Relaxed surfaces of AgCuVO4 (Pnma)

Miller indices refer to the conventional cell with roughly a = 9.3 Å, b = 6.8 Å, c = 5.4 Å. A slab's termination, or an adsorbate's site, needn't be the most stable one. Unless it was free, the lattice is the bulk crystal's, which may come from another functional.

A (010) slab with H added as an adsorbate (16 Ag, 16 Cu, 1 H, 64 O and 16 V atoms, net moment 1 μB), relaxed in r2SCAN+U with the first 34 atoms held:
113
Lattice="9.1741 0 0 0 10.7633 0 0 0 28.0901" pbc="T T F"
O 7.456 1.321 6.281
O 7.456 6.703 6.281
O 2.755 2.296 6.807
O 3.882 5.063 6.809
O 2.754 7.677 6.806
O 3.881 10.444 6.808
Ag 6.152 4.981 6.921
Ag 6.152 10.363 6.92
Ag 0.816 3.264 7.15
Ag 0.815 8.646 7.15
Cu 4.32 3.326 7.166
Cu 4.319 8.707 7.165
O 7.876 3.756 7.507
O 7.876 9.138 7.507
V 2.804 0.786 7.675
V 7.269 2.147 7.69
V 2.803 6.168 7.675
V 7.268 7.529 7.69
O 1.24 0.167 7.839
O 1.24 5.549 7.839
O 5.472 2.095 7.982
O 5.472 7.477 7.982
O 8.082 1.319 8.965
O 8.082 6.701 8.965
O 3.368 1.116 9.243
O 3.367 6.499 9.243
Cu 0.071 5.244 9.411
Cu 0.071 10.625 9.411
Cu 4.667 2.476 9.722
O 1.14 3.653 9.706
Cu 4.667 7.858 9.722
O 1.14 9.034 9.706
O 5.664 4.128 9.76
O 5.665 9.509 9.761
Ag 7.918 2.448 11.01
O 8.128 4.843 11.045
Ag 7.913 7.837 10.996
O 8.129 10.228 11.048
O 5.789 1.171 11.101
V 1.718 2.86 11.101
V 6.321 4.942 11.099
O 5.782 6.546 11.105
V 1.717 8.241 11.095
V 6.321 10.329 11.099
O 1.167 1.266 11.156
O 3.534 2.984 11.246
Ag 3.283 5.309 11.171
O 1.162 6.65 11.151
O 3.531 8.375 11.232
Ag 3.284 10.706 11.184
O 1.073 3.719 12.432
O 1.079 9.115 12.421
O 5.761 4.102 12.491
O 5.75 9.502 12.491
Cu 9.172 5.294 12.707
Cu 0.007 10.685 12.71
Cu 4.607 2.601 12.9
Cu 4.59 7.982 12.856
O 8.024 1.42 13.116
O 8.015 6.805 13.09
O 3.541 1.029 13.188
O 3.502 6.411 13.165
O 1.079 0.303 14.375
O 1.046 5.688 14.369
Ag 1.282 8.019 14.42
V 2.889 0.17 14.513
V 7.468 2.249 14.513
Ag 1.309 2.654 14.487
O 7.996 3.852 14.518
O 3.435 3.963 14.47
V 2.861 5.553 14.499
O 5.618 7.546 14.487
V 7.43 7.643 14.468
O 8.002 9.238 14.491
O 3.447 9.335 14.484
O 5.656 2.155 14.57
Ag 5.862 5.143 14.564
Ag 5.892 10.515 14.624
O 8.003 6.79 15.814
O 3.482 0.959 15.894
O 8.127 1.43 15.852
Cu 9.106 5.218 15.927
O 3.442 6.375 15.871
Cu 9.131 10.544 15.905
Cu 4.473 8.015 16.053
Cu 4.534 2.575 16.177
O 1.227 3.888 16.42
O 1.222 9.158 16.384
O 5.716 4.053 16.639
O 5.839 9.238 16.675
H 6.058 7.239 17.649
O 3.41 2.848 17.746
O 8.24 4.876 17.662
O 3.483 8.323 17.692
O 8.354 10.174 17.663
V 6.505 4.828 17.94
V 1.887 8.865 17.927
V 1.845 3.487 17.968
V 6.572 10.14 17.955
O 5.951 0.981 18.052
O 5.895 6.53 18.293
Ag 3.839 0.584 18.442
Ag 3.683 6.048 18.446
Cu 0.347 0.643 18.46
Cu 0.285 6.049 18.486
Ag 7.652 2.28 18.63
O 0.748 2.381 18.816
O 1.911 10.375 18.802
O 1.905 4.912 18.903
O 0.983 7.712 18.873
O 6.273 3.975 19.304
Ag 8.045 8.024 19.389
O 6.373 9.386 19.421

A (010) slab with H added as an adsorbate (16 Ag, 16 Cu, 1 H, 64 O and 16 V atoms, net moment 1 μB), relaxed in r2SCAN+U with the first 34 atoms held:
113
Lattice="9.1741 0 0 0 10.7633 0 0 0 28.0901" pbc="T T F"
O 7.456 1.321 6.281
O 7.456 6.703 6.281
O 2.755 2.296 6.807
O 3.882 5.063 6.809
O 2.754 7.677 6.806
O 3.881 10.444 6.808
Ag 6.152 4.981 6.921
Ag 6.152 10.363 6.92
Ag 0.816 3.264 7.15
Ag 0.815 8.646 7.15
Cu 4.32 3.326 7.166
Cu 4.319 8.707 7.165
O 7.876 3.756 7.507
O 7.876 9.138 7.507
V 2.804 0.786 7.675
V 7.269 2.147 7.69
V 2.803 6.168 7.675
V 7.268 7.529 7.69
O 1.24 0.167 7.839
O 1.24 5.549 7.839
O 5.472 2.095 7.982
O 5.472 7.477 7.982
O 8.082 1.319 8.965
O 8.082 6.701 8.965
O 3.368 1.116 9.243
O 3.367 6.499 9.243
Cu 0.071 5.244 9.411
Cu 0.071 10.625 9.411
Cu 4.667 2.476 9.722
O 1.14 3.653 9.706
Cu 4.667 7.858 9.722
O 1.14 9.034 9.706
O 5.664 4.128 9.76
O 5.665 9.509 9.761
Ag 7.915 2.444 11.014
O 8.129 4.841 11.043
Ag 7.914 7.838 10.99
O 8.124 10.228 11.046
O 5.782 1.166 11.107
O 1.167 1.263 11.143
V 1.717 2.856 11.098
V 6.321 4.942 11.1
O 5.785 6.546 11.102
V 1.723 8.24 11.093
V 6.317 10.325 11.103
O 3.533 2.991 11.239
Ag 3.286 5.316 11.183
O 1.172 6.647 11.152
O 3.536 8.369 11.243
Ag 3.285 10.699 11.182
O 1.068 3.71 12.43
O 1.075 9.115 12.413
O 5.756 4.107 12.491
O 5.753 9.492 12.496
Cu 0.005 5.294 12.7
Cu 9.164 10.674 12.714
Cu 4.604 2.6 12.887
Cu 4.599 7.985 12.896
O 8.021 1.42 13.115
O 8.029 6.811 13.076
O 3.507 1.049 13.175
O 3.537 6.403 13.182
O 1.057 0.283 14.381
O 1.064 5.676 14.359
Ag 1.33 8.011 14.391
O 3.425 9.347 14.45
V 2.868 0.174 14.496
O 5.638 2.121 14.536
V 7.45 2.239 14.512
Ag 1.287 2.654 14.486
O 7.983 3.841 14.511
O 3.425 3.961 14.496
V 2.874 5.558 14.514
O 5.656 7.537 14.541
V 7.466 7.667 14.456
O 8.003 9.277 14.458
Ag 5.88 5.149 14.58
Ag 5.848 10.507 14.623
O 8.115 1.413 15.847
O 8.131 6.879 15.787
O 3.428 0.956 15.901
Cu 9.099 5.233 15.905
O 3.427 6.401 15.887
Cu 9.104 10.517 15.896
Cu 4.483 2.552 16.156
Cu 4.614 7.908 16.212
O 1.161 3.861 16.433
O 1.207 9.094 16.41
O 5.708 3.937 16.57
O 5.785 9.36 16.68
O 8.188 4.936 17.598
O 8.36 10.153 17.668
O 3.334 2.894 17.756
O 3.455 8.37 17.762
V 6.408 4.846 17.85
O 5.637 6.395 17.907
V 1.9 8.929 17.926
O 5.978 1.076 18.049
V 1.764 3.519 17.99
V 6.572 10.219 17.95
Cu 0.276 0.684 18.444
Ag 3.855 0.699 18.449
Ag 3.622 5.852 18.385
Cu 0.081 6.149 18.481
Ag 7.624 2.355 18.706
O 1.908 10.441 18.745
O 0.694 2.399 18.867
O 1.763 4.973 18.903
Ag 7.195 7.543 19.021
O 0.946 7.729 19.056
O 6.236 4.033 19.279
O 6.325 9.503 19.421
H 1.395 7.531 19.89

A (010) slab with H added as an adsorbate (16 Ag, 16 Cu, 1 H, 64 O and 16 V atoms, net moment 0.7 μB), relaxed in r2SCAN+U with the first 34 atoms held:
113
Lattice="9.1741 0 0 0 10.7633 0 0 0 28.0901" pbc="T T F"
O 7.456 1.321 6.281
O 7.456 6.703 6.281
O 2.755 2.296 6.807
O 3.882 5.063 6.809
O 2.754 7.677 6.806
O 3.881 10.444 6.808
Ag 6.152 4.981 6.921
Ag 6.152 10.363 6.92
Ag 0.816 3.264 7.15
Ag 0.815 8.646 7.15
Cu 4.32 3.326 7.166
Cu 4.319 8.707 7.165
O 7.876 3.756 7.507
O 7.876 9.138 7.507
V 2.804 0.786 7.675
V 7.269 2.147 7.69
V 2.803 6.168 7.675
V 7.268 7.529 7.69
O 1.24 0.167 7.839
O 1.24 5.549 7.839
O 5.472 2.095 7.982
O 5.472 7.477 7.982
O 8.082 1.319 8.965
O 8.082 6.701 8.965
O 3.368 1.116 9.243
O 3.367 6.499 9.243
Cu 0.071 5.244 9.411
Cu 0.071 10.625 9.411
Cu 4.667 2.476 9.722
O 1.14 3.653 9.706
Cu 4.667 7.858 9.722
O 1.14 9.034 9.706
O 5.664 4.128 9.76
O 5.665 9.509 9.761
Ag 7.917 2.452 11.005
O 8.129 4.85 11.046
Ag 7.917 7.83 11.001
O 8.133 10.226 11.046
O 5.786 1.162 11.11
V 1.719 2.86 11.097
V 6.321 4.947 11.097
O 5.782 6.551 11.106
V 1.717 8.244 11.101
V 6.327 10.323 11.094
O 1.168 1.265 11.156
O 3.533 2.988 11.242
Ag 3.283 5.318 11.18
O 1.166 6.652 11.154
O 3.533 8.374 11.239
Ag 3.283 10.701 11.185
O 1.071 3.727 12.421
O 1.075 9.105 12.435
O 5.762 4.111 12.487
O 5.769 9.467 12.478
Cu 0.002 5.307 12.702
Cu 0.014 10.683 12.713
Cu 4.596 2.608 12.892
Cu 4.599 7.978 12.878
O 8.034 1.421 13.104
O 8.02 6.816 13.112
O 3.531 1.026 13.188
O 3.516 6.422 13.179
O 1.067 0.306 14.384
Ag 1.323 2.638 14.44
O 3.437 3.962 14.427
O 1.058 5.699 14.352
V 2.884 0.166 14.518
O 5.658 2.164 14.531
V 7.468 2.254 14.496
O 8.019 3.85 14.508
V 2.868 5.549 14.498
O 5.639 7.532 14.538
V 7.451 7.64 14.504
Ag 1.294 8.042 14.49
O 7.989 9.243 14.527
O 3.437 9.333 14.468
Ag 5.877 10.553 14.499
Ag 5.869 5.146 14.573
O 8.082 1.409 15.838
O 3.488 0.971 15.888
Cu 9.127 5.182 15.899
O 3.443 6.349 15.891
O 8.098 6.824 15.85
Cu 9.134 10.576 15.939
Cu 4.506 7.942 16.128
Cu 4.568 2.571 16.158
O 1.29 3.864 16.358
O 1.275 9.271 16.441
O 5.68 9.446 16.549
O 5.753 4.015 16.598
O 8.324 4.784 17.638
O 3.47 2.888 17.735
O 8.182 10.151 17.672
O 3.503 8.253 17.789
V 6.429 10.222 17.838
V 1.867 3.448 17.913
V 6.526 4.838 17.9
O 5.875 1.029 18.029
V 1.9 8.844 17.984
O 5.903 6.454 18.051
Ag 3.679 0.651 18.441
Ag 3.794 5.884 18.386
Cu 0.288 0.545 18.479
Cu 0.362 5.95 18.478
Ag 7.719 7.661 18.497
O 0.845 2.292 18.694
Ag 7.685 2.34 18.713
O 0.826 7.701 18.772
O 1.895 4.903 18.88
O 1.91 10.248 18.958
H 5.219 8.641 19.09
O 6.287 4.016 19.3
O 5.998 9.201 19.273

A (010) slab with H added as an adsorbate (16 Ag, 16 Cu, 1 H, 64 O and 16 V atoms, net moment 1 μB), relaxed in r2SCAN+U with the first 34 atoms held:
113
Lattice="9.1741 0 0 0 10.7633 0 0 0 28.0901" pbc="T T F"
O 7.456 1.321 6.281
O 7.456 6.703 6.281
O 2.755 2.296 6.807
O 3.882 5.063 6.809
O 2.754 7.677 6.806
O 3.881 10.444 6.808
Ag 6.152 4.981 6.921
Ag 6.152 10.363 6.92
Ag 0.816 3.264 7.15
Ag 0.815 8.646 7.15
Cu 4.32 3.326 7.166
Cu 4.319 8.707 7.165
O 7.876 3.756 7.507
O 7.876 9.138 7.507
V 2.804 0.786 7.675
V 7.269 2.147 7.69
V 2.803 6.168 7.675
V 7.268 7.529 7.69
O 1.24 0.167 7.839
O 1.24 5.549 7.839
O 5.472 2.095 7.982
O 5.472 7.477 7.982
O 8.082 1.319 8.965
O 8.082 6.701 8.965
O 3.368 1.116 9.243
O 3.367 6.499 9.243
Cu 0.071 5.244 9.411
Cu 0.071 10.625 9.411
Cu 4.667 2.476 9.722
O 1.14 3.653 9.706
Cu 4.667 7.858 9.722
O 1.14 9.034 9.706
O 5.664 4.128 9.76
O 5.665 9.509 9.761
Ag 7.917 2.446 11.015
O 8.129 4.844 11.046
Ag 7.918 7.835 10.995
O 8.132 10.23 11.048
O 5.784 1.166 11.106
V 1.717 2.86 11.099
V 6.32 4.944 11.099
O 5.784 6.549 11.104
V 1.717 8.246 11.101
V 6.326 10.327 11.092
O 1.165 1.268 11.155
O 3.533 2.99 11.244
Ag 3.283 5.32 11.186
O 1.17 6.653 11.155
O 3.532 8.376 11.236
Ag 3.283 10.709 11.192
O 1.073 3.723 12.428
O 1.078 9.113 12.431
O 5.754 4.113 12.491
O 5.759 9.476 12.473
Cu 0.009 5.301 12.703
Cu 9.172 10.676 12.729
Cu 4.59 2.615 12.9
Cu 4.598 7.978 12.87
O 8.024 1.421 13.12
O 8.035 6.811 13.091
O 3.508 1.045 13.197
O 3.51 6.426 13.185
O 1.053 0.292 14.413
O 1.055 5.701 14.365
V 2.868 0.175 14.525
O 5.642 2.167 14.543
V 7.454 2.253 14.513
Ag 1.304 2.649 14.46
O 8.002 3.85 14.516
O 3.423 3.995 14.485
V 2.861 5.583 14.522
O 5.654 7.523 14.496
V 7.465 7.653 14.47
Ag 1.304 8.055 14.479
O 3.41 9.339 14.477
O 8.017 9.253 14.475
Ag 5.86 10.57 14.485
Ag 5.865 5.14 14.585
O 8.1 6.859 15.828
O 3.448 0.969 15.911
O 8.081 1.414 15.855
Cu 9.1 5.213 15.91
O 3.413 6.429 15.909
Cu 9.1 10.542 15.942
Cu 4.583 7.944 16.118
Cu 4.529 2.555 16.193
O 1.204 3.855 16.39
O 1.266 9.208 16.502
O 5.704 9.448 16.474
O 5.705 4.001 16.602
O 8.256 4.864 17.631
O 8.212 10.133 17.67
O 3.363 2.887 17.761
V 6.407 10.248 17.824
V 6.467 4.873 17.882
O 3.601 8.322 17.892
O 5.827 1.09 17.984
V 1.772 3.475 17.955
O 5.791 6.465 17.974
V 1.838 8.894 18.059
Ag 3.739 5.783 18.376
Cu 0.194 0.627 18.474
Ag 3.676 0.693 18.482
Cu 0.256 6.056 18.477
H 4.319 8.618 18.5
Ag 7.555 7.734 18.579
Ag 7.559 2.346 18.685
O 0.706 2.356 18.78
O 1.813 4.939 18.876
O 0.84 7.762 18.856
O 1.813 10.337 18.942
O 5.942 9.351 19.148
O 6.237 4.076 19.302

A (010) slab with H added as an adsorbate (16 Ag, 16 Cu, 1 H, 64 O and 16 V atoms, net moment 1 μB), relaxed in r2SCAN+U with the first 34 atoms held:
113
Lattice="9.1741 0 0 0 10.7633 0 0 0 28.0901" pbc="T T F"
O 7.456 1.321 6.281
O 7.456 6.703 6.281
O 2.755 2.296 6.807
O 3.882 5.063 6.809
O 2.754 7.677 6.806
O 3.881 10.444 6.808
Ag 6.152 4.981 6.921
Ag 6.152 10.363 6.92
Ag 0.816 3.264 7.15
Ag 0.815 8.646 7.15
Cu 4.32 3.326 7.166
Cu 4.319 8.707 7.165
O 7.876 3.756 7.507
O 7.876 9.138 7.507
V 2.804 0.786 7.675
V 7.269 2.147 7.69
V 2.803 6.168 7.675
V 7.268 7.529 7.69
O 1.24 0.167 7.839
O 1.24 5.549 7.839
O 5.472 2.095 7.982
O 5.472 7.477 7.982
O 8.082 1.319 8.965
O 8.082 6.701 8.965
O 3.368 1.116 9.243
O 3.367 6.499 9.243
Cu 0.071 5.244 9.411
Cu 0.071 10.625 9.411
Cu 4.667 2.476 9.722
O 1.14 3.653 9.706
Cu 4.667 7.858 9.722
O 1.14 9.034 9.706
O 5.664 4.128 9.76
O 5.665 9.509 9.761
Ag 7.916 2.451 11.004
O 8.127 4.85 11.047
Ag 7.917 7.83 11.003
O 8.132 10.227 11.047
O 5.786 1.162 11.108
V 1.718 2.861 11.098
V 6.32 4.946 11.097
O 5.781 6.55 11.105
V 1.716 8.244 11.101
V 6.326 10.323 11.096
O 1.166 1.268 11.158
O 3.533 2.989 11.242
Ag 3.283 5.32 11.183
O 1.166 6.652 11.155
O 3.532 8.373 11.24
Ag 3.283 10.702 11.181
O 1.071 3.731 12.42
O 1.073 9.104 12.435
O 5.758 4.11 12.488
O 5.765 9.473 12.482
Cu 9.172 5.308 12.705
Cu 0.01 10.681 12.713
Cu 4.595 2.607 12.89
Cu 4.596 7.983 12.886
O 8.029 1.42 13.105
O 8.015 6.816 13.113
O 3.528 1.026 13.184
O 3.513 6.425 13.183
O 1.065 0.302 14.386
Ag 1.311 2.638 14.433
O 3.429 3.965 14.432
O 1.054 5.699 14.358
V 2.88 0.171 14.517
O 5.653 2.161 14.532
V 7.463 2.254 14.495
O 8.01 3.852 14.501
V 2.863 5.551 14.5
O 5.636 7.537 14.546
V 7.448 7.641 14.505
Ag 1.297 8.046 14.49
O 7.984 9.244 14.533
O 3.432 9.337 14.479
Ag 5.87 10.552 14.516
Ag 5.865 5.146 14.57
O 8.082 1.415 15.837
O 3.473 0.98 15.889
Cu 9.118 5.178 15.899
O 3.437 6.347 15.897
O 8.092 6.82 15.851
Cu 9.125 10.58 15.944
Cu 4.497 7.939 16.142
Cu 4.559 2.576 16.161
O 1.263 3.844 16.361
O 1.248 9.259 16.453
O 5.741 4.02 16.596
O 5.667 9.438 16.57
O 8.316 4.789 17.641
O 3.453 2.901 17.738
O 8.16 10.17 17.68
O 3.475 8.246 17.803
V 6.41 10.235 17.85
V 1.848 3.451 17.918
V 6.516 4.847 17.895
O 5.844 1.041 18.007
O 5.901 6.464 18.039
V 1.876 8.848 17.995
Ag 3.659 0.666 18.431
Ag 3.797 5.875 18.393
Cu 0.264 0.566 18.481
Cu 0.345 5.966 18.476
Ag 7.705 7.682 18.463
O 0.837 2.304 18.722
Ag 7.66 2.352 18.746
O 0.793 7.716 18.797
O 1.88 4.925 18.861
O 1.894 10.261 18.952
H 5.188 8.694 19.154
O 6.268 4.037 19.302
O 5.991 9.228 19.298

A (010) slab (16 Ag, 16 Cu, 64 O and 16 V atoms), relaxed in r2SCAN+U with the first 34 atoms held:
112
Lattice="9.1741 0 0 0 10.7633 0 0 0 28.0901" pbc="T T F"
O 7.456 1.321 6.281
O 7.456 6.703 6.281
O 2.755 2.296 6.807
O 3.882 5.063 6.809
O 2.754 7.677 6.806
O 3.881 10.444 6.808
Ag 6.152 4.981 6.921
Ag 6.152 10.363 6.92
Ag 0.816 3.264 7.15
Ag 0.815 8.646 7.15
Cu 4.32 3.326 7.166
Cu 4.319 8.707 7.165
O 7.876 3.756 7.507
O 7.876 9.138 7.507
V 2.804 0.786 7.675
V 7.269 2.147 7.69
V 2.803 6.168 7.675
V 7.268 7.529 7.69
O 1.24 0.167 7.839
O 1.24 5.549 7.839
O 5.472 2.095 7.982
O 5.472 7.477 7.982
O 8.082 1.319 8.965
O 8.082 6.701 8.965
O 3.368 1.116 9.243
O 3.367 6.499 9.243
Cu 0.071 5.244 9.411
Cu 0.071 10.625 9.411
Cu 4.667 2.476 9.722
O 1.14 3.653 9.706
Cu 4.667 7.858 9.722
O 1.14 9.034 9.706
O 5.664 4.128 9.76
O 5.665 9.509 9.761
Ag 7.914 2.449 11.007
O 8.127 4.844 11.043
Ag 7.914 7.831 11.008
O 8.127 10.226 11.044
O 5.785 1.166 11.103
V 1.72 2.858 11.095
V 6.32 4.944 11.1
O 5.784 6.548 11.102
V 1.721 8.24 11.095
V 6.32 10.325 11.1
O 1.167 1.265 11.151
O 3.535 2.989 11.243
Ag 3.286 5.319 11.186
O 1.168 6.647 11.151
O 3.535 8.371 11.243
Ag 3.286 10.701 11.187
O 1.069 3.725 12.417
O 1.069 9.107 12.417
O 5.759 4.11 12.492
O 5.758 9.491 12.493
Cu 0 5.298 12.702
Cu 0 10.68 12.703
Cu 4.6 2.609 12.9
Cu 4.6 7.99 12.9
O 8.015 1.418 13.107
O 8.014 6.799 13.107
O 3.53 1.035 13.186
O 3.531 6.417 13.185
O 1.065 0.299 14.361
Ag 1.312 2.63 14.418
O 1.065 5.68 14.359
Ag 1.312 8.012 14.418
V 2.879 0.169 14.509
V 7.454 2.253 14.5
O 7.991 3.856 14.499
O 3.432 3.957 14.453
V 2.879 5.55 14.508
V 7.454 7.634 14.499
O 7.991 9.237 14.498
O 3.431 9.339 14.454
O 5.646 2.156 14.556
Ag 5.861 5.142 14.59
O 5.646 7.536 14.557
Ag 5.861 10.524 14.589
O 8.105 1.435 15.841
O 8.108 6.817 15.84
O 3.458 0.967 15.897
Cu 9.107 5.167 15.88
O 3.457 6.348 15.897
Cu 9.107 10.55 15.882
Cu 4.528 2.556 16.192
Cu 4.53 7.936 16.192
O 1.23 3.807 16.364
O 1.228 9.188 16.364
O 5.691 4.016 16.629
O 5.692 9.397 16.629
O 8.298 4.788 17.621
O 8.299 10.171 17.623
O 3.364 2.86 17.773
O 3.363 8.242 17.771
V 1.798 3.478 17.93
V 6.502 4.842 17.906
V 1.797 8.859 17.93
V 6.502 10.223 17.907
O 5.896 1.071 18.089
O 5.894 6.453 18.086
Cu 0.278 0.638 18.439
Ag 3.785 0.575 18.448
Cu 0.278 6.019 18.436
Ag 3.783 5.956 18.446
Ag 7.62 2.297 18.683
Ag 7.619 7.678 18.681
O 0.716 2.376 18.797
O 1.846 4.989 18.795
O 0.716 7.757 18.797
O 1.847 10.371 18.793
O 6.304 4.015 19.313
O 6.304 9.395 19.313
